Relaxed surfaces of Ba7Cu2Bi (P4bm)

Miller indices refer to the conventional cell with roughly a = 8.5 Å, c = 12.2 Å. A slab's termination, or an adsorbate's site, needn't be the most stable one. Unless it was free, the lattice is the bulk crystal's, which may come from another functional.

A (001) slab (14 Ba, 2 Bi and 4 Cu atoms, net moment 3.6 μB), relaxed in RPBE with the first 10 atoms held:
20
Lattice="8.9466 0 0 0 8.9466 0 0 0 24.1513" pbc="T T F"
Cu 5.435 0.961 10.162
Cu 0.961 3.512 10.162
Cu 7.985 5.435 10.162
Cu 3.512 7.985 10.162
Ba 0 0 10.4
Ba 4.473 4.473 10.4
Ba 3.004 1.469 12.573
Ba 7.477 3.004 12.573
Ba 1.469 5.942 12.573
Ba 5.942 7.477 12.573
Ba 2.908 1.566 7.969
Ba 7.381 2.908 7.969
Ba 1.566 6.039 7.969
Ba 6.039 7.381 7.969
Bi 0 0 14.394
Bi 4.473 4.473 14.394
Ba 6.06 1.586 16.111
Ba 1.586 2.887 16.111
Ba 7.36 6.06 16.111
Ba 2.887 7.36 16.111

A (001) slab with N added as an adsorbate (14 Ba, 2 Bi, 4 Cu and 1 N atoms, net moment 3 μB), relaxed in RPBE with the first 10 atoms held:
21
Lattice="8.9466 0 0 0 8.9466 0 0 0 24.1513" pbc="T T F"
Ba 6.06 1.586 6.791
Ba 1.586 2.887 6.791
Ba 7.36 6.06 6.791
Ba 2.887 7.36 6.791
Bi 0 0 8.507
Bi 4.473 4.473 8.507
Ba 3.004 1.469 10.328
Ba 7.477 3.004 10.328
Ba 1.469 5.942 10.328
Ba 5.942 7.477 10.328
Ba 0.01 8.939 12.405
Cu 5.295 0.956 12.799
Cu 0.961 3.65 12.803
Ba 4.474 4.477 12.807
Cu 7.989 5.309 12.796
Cu 3.64 7.983 12.8
N 8.939 8.944 14.907
Ba 2.422 1.313 15.086
Ba 7.63 2.424 15.075
Ba 1.305 6.529 15.102
Ba 6.526 7.638 15.088

A (001) slab with N added as an adsorbate (14 Ba, 2 Bi, 4 Cu and 1 N atoms, net moment 2.5 μB), relaxed in RPBE with the first 14 atoms held:
21
Lattice="8.9466 0 0 0 8.9466 0 0 0 24.1513" pbc="T T F"
Ba 2.908 1.566 6.719
Ba 7.381 2.908 6.719
Ba 1.566 6.039 6.719
Ba 6.039 7.381 6.719
Cu 5.435 0.961 8.912
Cu 0.961 3.512 8.912
Cu 7.985 5.435 8.912
Cu 3.512 7.985 8.912
Ba 0 0 9.15
Ba 4.473 4.473 9.15
Ba 3.004 1.469 11.323
Ba 7.477 3.004 11.323
Ba 1.469 5.942 11.323
Ba 5.942 7.477 11.323
Bi 0.001 0 13.078
Bi 4.474 4.474 13.078
N 4.471 8.944 13.056
Ba 5.828 1.355 14.588
Ba 3.113 7.587 14.588
Ba 1.61 2.864 14.797
Ba 7.337 6.084 14.797

A (001) slab (14 Ba, 2 Bi and 4 Cu atoms, net moment 4 μB), relaxed in RPBE with the first 10 atoms held:
20
Lattice="8.9466 0 0 0 8.9466 0 0 0 24.1513" pbc="T T F"
Ba 6.06 1.586 6.791
Ba 1.586 2.887 6.791
Ba 7.36 6.06 6.791
Ba 2.887 7.36 6.791
Bi 0 0 8.507
Bi 4.473 4.473 8.507
Ba 3.004 1.469 10.328
Ba 7.477 3.004 10.328
Ba 1.469 5.942 10.328
Ba 5.942 7.477 10.328
Ba -0.001 -0.001 12.47
Ba 4.473 4.476 12.488
Cu 5.437 0.961 12.802
Cu 0.957 3.51 12.803
Cu 7.982 5.439 12.801
Cu 3.507 7.987 12.802
Ba 2.905 1.581 14.967
Ba 7.367 2.913 14.968
Ba 1.572 6.046 14.969
Ba 6.037 7.375 14.969
